Relaxed surfaces of Mg4MnRh6P6 (Im-3m)

Miller indices refer to the conventional cell with roughly a = 7.8 Å. A slab's termination, or an adsorbate's site, needn't be the most stable one. Unless it was free, the lattice is the bulk crystal's, which may come from another functional.

A (111) slab (16 Mg, 4 Mn, 24 P and 24 Rh atoms, net moment 10 μB), relaxed in RPBE with the first 35 atoms held:
68
Lattice="11.223 0 0 5.6115 9.7194 0 0 0 22.6656" pbc="T T F"
Mn 11.223 6.48 6.403
Mg 0 0 6.804
P 3.742 2.16 6.82
P 7.481 2.16 6.82
P 5.612 5.399 6.82
Rh 2.835 0.027 7.129
Rh 8.388 0.027 7.129
Mg 5.612 0.158 7.096
Rh 1.441 2.442 7.129
Rh 9.782 2.442 7.129
Mg 2.942 4.781 7.096
Mg 8.281 4.781 7.096
Rh 4.217 7.251 7.129
Rh 7.006 7.251 7.129
P 11.223 4.314 7.296
P 9.348 7.562 7.296
P 13.099 7.562 7.296
Mn 5.612 3.24 8.211
P 11.223 2.055 9.049
P 7.391 8.692 9.049
P 15.055 8.692 9.049
Mg 2.806 1.62 9.356
Mg 8.417 1.62 9.356
Rh 9.82 4.05 9.356
Rh 12.626 4.05 9.356
Mg 5.612 6.48 9.356
Rh 8.417 6.48 9.356
Mg 11.223 6.48 9.356
Rh 14.029 6.48 9.356
Rh 9.82 8.909 9.356
Rh 12.626 8.909 9.356
P 5.612 1.185 9.664
P 3.832 4.267 9.664
P 7.391 4.267 9.664
Mn 0 0 10.502
P 9.432 5.446 11.277
P 13.014 5.446 11.277
P 11.223 8.547 11.277
Rh 4.203 0.819 11.627
Rh 7.02 0.819 11.627
Rh 2.811 3.23 11.627
Rh 8.412 3.23 11.627
Mg 11.223 3.259 11.63
Rh 4.22 5.67 11.627
Rh 7.003 5.67 11.627
Mg 8.434 8.09 11.63
Mg 14.012 8.09 11.63
P 1.787 1.031 12.002
P 9.437 1.031 12.002
Mg 5.612 3.24 11.957
P 5.612 7.657 12.002
Mn 11.223 6.48 12.79
P 3.74 2.159 13.702
P 7.483 2.159 13.702
P 5.612 5.401 13.702
Rh 9.832 2.465 13.869
Rh 12.614 2.465 13.869
Mg 8.51 4.913 13.881
Mg 13.936 4.913 13.881
Rh 7.05 7.283 13.869
Rh 15.396 7.283 13.869
Mg 11.223 9.612 13.881
Rh 8.441 9.692 13.869
Rh 14.005 9.692 13.869
P 11.223 4.326 14.162
P 9.358 7.556 14.162
P 13.088 7.556 14.162
Mg 0 0 14.253

A (111) slab with O added as an adsorbate (16 Mg, 4 Mn, 1 O, 24 P and 24 Rh atoms, net moment 9.6 μB), relaxed in RPBE with the first 47 atoms held:
69
Lattice="11.223 0 0 5.6115 9.7194 0 0 0 22.6656" pbc="T T F"
Mg 0 0 5.939
P 11.223 4.31 5.978
P 9.344 7.564 5.978
P 13.102 7.564 5.978
Rh 9.831 2.453 6.303
Rh 12.615 2.453 6.303
Mg 8.502 4.908 6.25
Mg 13.944 4.908 6.25
Rh 7.04 7.288 6.303
Rh 15.406 7.288 6.303
Mg 11.223 9.622 6.25
Rh 8.432 9.698 6.303
Rh 14.014 9.698 6.303
P 3.75 2.165 6.484
P 7.473 2.165 6.484
P 5.612 5.389 6.484
Mn 11.223 6.48 7.323
P 1.779 1.027 8.211
P 9.444 1.027 8.211
P 5.612 7.665 8.211
Rh 4.209 0.81 8.518
Rh 7.014 0.81 8.518
Rh 2.806 3.24 8.518
Mg 5.612 3.24 8.518
Rh 8.417 3.24 8.518
Mg 11.223 3.24 8.518
Rh 4.209 5.67 8.518
Rh 7.014 5.67 8.518
Mg 8.417 8.1 8.518
Mg 14.029 8.1 8.518
P 9.444 5.452 8.826
P 13.002 5.452 8.826
P 11.223 8.534 8.826
Mn 0 0 9.664
P 5.612 1.185 10.502
P 3.832 4.267 10.502
P 7.391 4.267 10.502
Mg 2.806 1.62 10.809
Mg 8.417 1.62 10.809
Rh 9.82 4.05 10.809
Rh 12.626 4.05 10.809
Mg 5.612 6.48 10.809
Rh 8.417 6.48 10.809
Mg 11.223 6.48 10.809
Rh 14.029 6.48 10.809
Rh 9.82 8.909 10.809
Rh 12.626 8.909 10.809
P 11.225 2.036 11.156
P 7.376 8.703 11.156
P 15.03 8.677 11.213
Mn 5.625 3.248 12.002
P 11.249 4.288 12.781
P 9.338 7.598 12.781
P 12.979 7.493 12.888
Rh 9.796 2.394 13.015
Rh 6.971 7.287 13.015
Rh 2.844 0.043 13.054
Mg 5.608 0.163 13.08
Rh 1.459 2.441 13.054
Mg 2.945 4.775 13.08
Rh 15.383 7.223 13.086
Rh 13.947 9.711 13.086
P 7.5 2.169 13.338
P 5.628 5.411 13.338
P 3.76 2.171 13.36
Mg 16.813 9.707 13.431
Mg 8.396 4.847 13.527
Mn 10.98 6.339 13.92
O 9.694 5.597 14.83

A (111) slab (16 Mg, 4 Mn, 24 P and 24 Rh atoms, net moment 9.7 μB), relaxed in RPBE with the first 47 atoms held:
68
Lattice="11.223 0 0 5.6115 9.7194 0 0 0 22.6656" pbc="T T F"
Mg 0 0 5.939
P 11.223 4.31 5.978
P 9.344 7.564 5.978
P 13.102 7.564 5.978
Rh 9.831 2.453 6.303
Rh 12.615 2.453 6.303
Mg 8.502 4.908 6.25
Mg 13.944 4.908 6.25
Rh 7.04 7.288 6.303
Rh 15.406 7.288 6.303
Mg 11.223 9.622 6.25
Rh 8.432 9.698 6.303
Rh 14.014 9.698 6.303
P 3.75 2.165 6.484
P 7.473 2.165 6.484
P 5.612 5.389 6.484
Mn 11.223 6.48 7.323
P 1.779 1.027 8.211
P 9.444 1.027 8.211
P 5.612 7.665 8.211
Rh 4.209 0.81 8.518
Rh 7.014 0.81 8.518
Rh 2.806 3.24 8.518
Mg 5.612 3.24 8.518
Rh 8.417 3.24 8.518
Mg 11.223 3.24 8.518
Rh 4.209 5.67 8.518
Rh 7.014 5.67 8.518
Mg 8.417 8.1 8.518
Mg 14.029 8.1 8.518
P 9.444 5.452 8.826
P 13.002 5.452 8.826
P 11.223 8.534 8.826
Mn 0 0 9.664
P 5.612 1.185 10.502
P 3.832 4.267 10.502
P 7.391 4.267 10.502
Mg 2.806 1.62 10.809
Mg 8.417 1.62 10.809
Rh 9.82 4.05 10.809
Rh 12.626 4.05 10.809
Mg 5.612 6.48 10.809
Rh 8.417 6.48 10.809
Mg 11.223 6.48 10.809
Rh 14.029 6.48 10.809
Rh 9.82 8.909 10.809
Rh 12.626 8.909 10.809
P 11.223 2.055 11.178
P 7.391 8.692 11.178
P 15.054 8.691 11.178
Mn 5.61 3.239 11.991
P 11.222 4.319 12.881
P 9.351 7.559 12.881
P 13.096 7.561 12.878
Rh 2.845 0.027 13.058
Rh 8.379 0.029 13.057
Mg 5.611 0.154 13.072
Rh 9.774 2.45 13.058
Rh 1.446 2.45 13.058
Mg 2.939 4.783 13.072
Mg 8.286 4.784 13.08
Rh 4.215 7.242 13.057
Rh 7.009 7.24 13.058
Mg 0.001 0.001 13.41
P 3.747 2.163 13.354
P 7.473 2.165 13.353
P 5.612 5.389 13.353
Mn 11.225 6.481 13.769

A (111) slab with CO added as an adsorbate (1 C, 16 Mg, 4 Mn, 1 O, 24 P and 24 Rh atoms, net moment 9.7 μB), relaxed in RPBE with the first 35 atoms held:
70
Lattice="11.223 0 0 5.6115 9.7194 0 0 0 22.6656" pbc="T T F"
Mn 11.223 6.48 6.403
Mg 0 0 6.804
P 3.742 2.16 6.82
P 7.481 2.16 6.82
P 5.612 5.399 6.82
Rh 2.835 0.027 7.129
Rh 8.388 0.027 7.129
Mg 5.612 0.158 7.096
Rh 1.441 2.442 7.129
Rh 9.782 2.442 7.129
Mg 2.942 4.781 7.096
Mg 8.281 4.781 7.096
Rh 4.217 7.251 7.129
Rh 7.006 7.251 7.129
P 11.223 4.314 7.296
P 9.348 7.562 7.296
P 13.099 7.562 7.296
Mn 5.612 3.24 8.211
P 11.223 2.055 9.049
P 7.391 8.692 9.049
P 15.055 8.692 9.049
Mg 2.806 1.62 9.356
Mg 8.417 1.62 9.356
Rh 9.82 4.05 9.356
Rh 12.626 4.05 9.356
Mg 5.612 6.48 9.356
Rh 8.417 6.48 9.356
Mg 11.223 6.48 9.356
Rh 14.029 6.48 9.356
Rh 9.82 8.909 9.356
Rh 12.626 8.909 9.356
P 5.612 1.185 9.664
P 3.832 4.267 9.664
P 7.391 4.267 9.664
Mn 0 0 10.502
P 9.43 5.439 11.273
P 13.008 5.44 11.276
P 11.233 8.547 11.29
Rh 4.226 0.825 11.628
Rh 2.808 3.224 11.625
Rh 8.403 3.223 11.62
Mg 11.21 3.229 11.616
Rh 4.211 5.672 11.621
Rh 6.997 5.673 11.624
Mg 8.439 8.091 11.625
Mg 14.001 8.093 11.636
Rh 7.065 0.77 11.688
Mg 5.597 3.247 11.912
P 1.792 1.029 11.993
P 9.43 1.005 12.009
P 5.61 7.675 11.981
Mn 11.222 6.467 12.765
P 3.725 2.162 13.711
P 7.41 2.252 13.662
P 5.573 5.447 13.699
Rh 15.357 7.325 13.821
Rh 9.792 2.46 13.869
Rh 12.595 2.467 13.859
Mg 8.496 4.932 13.877
Mg 13.954 4.883 13.892
Rh 7.03 7.3 13.857
Mg 11.199 9.6 13.925
Rh 8.432 9.697 13.859
P 11.19 4.309 14.125
P 13.063 7.454 14.115
P 9.35 7.557 14.149
Mg 11.211 0.013 14.222
Rh 8.3 0.062 14.176
C 8.486 0.129 16.041
O 8.573 0.197 17.199

A (111) slab with CO added as an adsorbate (1 C, 16 Mg, 4 Mn, 1 O, 24 P and 24 Rh atoms, net moment 8.1 μB), relaxed in RPBE with the first 47 atoms held:
70
Lattice="11.223 0 0 5.6115 9.7194 0 0 0 22.6656" pbc="T T F"
Mg 0 0 5.939
P 11.223 4.31 5.978
P 9.344 7.564 5.978
P 13.102 7.564 5.978
Rh 9.831 2.453 6.303
Rh 12.615 2.453 6.303
Mg 8.502 4.908 6.25
Mg 13.944 4.908 6.25
Rh 7.04 7.288 6.303
Rh 15.406 7.288 6.303
Mg 11.223 9.622 6.25
Rh 8.432 9.698 6.303
Rh 14.014 9.698 6.303
P 3.75 2.165 6.484
P 7.473 2.165 6.484
P 5.612 5.389 6.484
Mn 11.223 6.48 7.323
P 1.779 1.027 8.211
P 9.444 1.027 8.211
P 5.612 7.665 8.211
Rh 4.209 0.81 8.518
Rh 7.014 0.81 8.518
Rh 2.806 3.24 8.518
Mg 5.612 3.24 8.518
Rh 8.417 3.24 8.518
Mg 11.223 3.24 8.518
Rh 4.209 5.67 8.518
Rh 7.014 5.67 8.518
Mg 8.417 8.1 8.518
Mg 14.029 8.1 8.518
P 9.444 5.452 8.826
P 13.002 5.452 8.826
P 11.223 8.534 8.826
Mn 0 0 9.664
P 5.612 1.185 10.502
P 3.832 4.267 10.502
P 7.391 4.267 10.502
Mg 2.806 1.62 10.809
Mg 8.417 1.62 10.809
Rh 9.82 4.05 10.809
Rh 12.626 4.05 10.809
Mg 5.612 6.48 10.809
Rh 8.417 6.48 10.809
Mg 11.223 6.48 10.809
Rh 14.029 6.48 10.809
Rh 9.82 8.909 10.809
Rh 12.626 8.909 10.809
P 11.225 2.059 11.169
P 7.396 8.692 11.169
P 15.039 8.683 11.203
Mn 5.619 3.244 12.007
P 11.228 4.331 12.872
P 12.988 7.498 12.855
P 9.364 7.558 12.873
Rh 9.785 2.433 13.039
Rh 6.999 7.257 13.039
Rh 2.84 0.022 13.057
Mg 5.601 0.117 13.101
Rh 1.439 2.449 13.057
Mg 2.902 4.793 13.101
Mg 8.363 4.828 13.142
Rh 15.39 7.23 13.078
Rh 13.956 9.713 13.078
P 7.489 2.159 13.346
P 5.614 5.406 13.345
P 3.745 2.162 13.356
Mg 16.819 9.71 13.424
Mn 11.087 6.401 13.756
C 10.35 5.974 15.367
O 9.954 5.745 16.447

A (111) slab with CO added as an adsorbate (1 C, 16 Mg, 4 Mn, 1 O, 24 P and 24 Rh atoms, net moment 7.1 μB), relaxed in RPBE with the first 47 atoms held:
70
Lattice="11.223 0 0 5.6115 9.7194 0 0 0 22.6656" pbc="T T F"
Mg 0 0 5.939
P 11.223 4.31 5.978
P 9.344 7.564 5.978
P 13.102 7.564 5.978
Rh 9.831 2.453 6.303
Rh 12.615 2.453 6.303
Mg 8.502 4.908 6.25
Mg 13.944 4.908 6.25
Rh 7.04 7.288 6.303
Rh 15.406 7.288 6.303
Mg 11.223 9.622 6.25
Rh 8.432 9.698 6.303
Rh 14.014 9.698 6.303
P 3.75 2.165 6.484
P 7.473 2.165 6.484
P 5.612 5.389 6.484
Mn 11.223 6.48 7.323
P 1.779 1.027 8.211
P 9.444 1.027 8.211
P 5.612 7.665 8.211
Rh 4.209 0.81 8.518
Rh 7.014 0.81 8.518
Rh 2.806 3.24 8.518
Mg 5.612 3.24 8.518
Rh 8.417 3.24 8.518
Mg 11.223 3.24 8.518
Rh 4.209 5.67 8.518
Rh 7.014 5.67 8.518
Mg 8.417 8.1 8.518
Mg 14.029 8.1 8.518
P 9.444 5.452 8.826
P 13.002 5.452 8.826
P 11.223 8.534 8.826
Mn 0 0 9.664
P 5.612 1.185 10.502
P 3.832 4.267 10.502
P 7.391 4.267 10.502
Mg 2.806 1.62 10.809
Mg 8.417 1.62 10.809
Rh 9.82 4.05 10.809
Rh 12.626 4.05 10.809
Mg 5.612 6.48 10.809
Rh 8.417 6.48 10.809
Mg 11.223 6.48 10.809
Rh 14.029 6.48 10.809
Rh 9.82 8.909 10.809
Rh 12.626 8.909 10.809
P 11.223 2.071 11.183
P 7.405 8.684 11.184
P 15.04 8.684 11.182
Mn 5.612 3.24 12.016
P 11.223 4.35 12.921
P 9.377 7.545 12.921
P 13.067 7.545 12.92
Rh 2.85 0.016 13.064
Rh 8.373 0.016 13.064
Mg 5.611 0.091 13.121
Rh 1.439 2.46 13.064
Rh 9.785 2.46 13.064
Mg 2.885 4.814 13.12
Mg 8.339 4.814 13.121
Rh 4.2 7.244 13.064
Rh 7.022 7.243 13.064
Mg 0.001 0 13.428
P 3.741 2.159 13.352
P 7.483 2.16 13.352
P 5.611 5.4 13.353
Mn 11.221 6.48 13.589
C 11.229 6.477 15.384
O 11.234 6.481 16.554
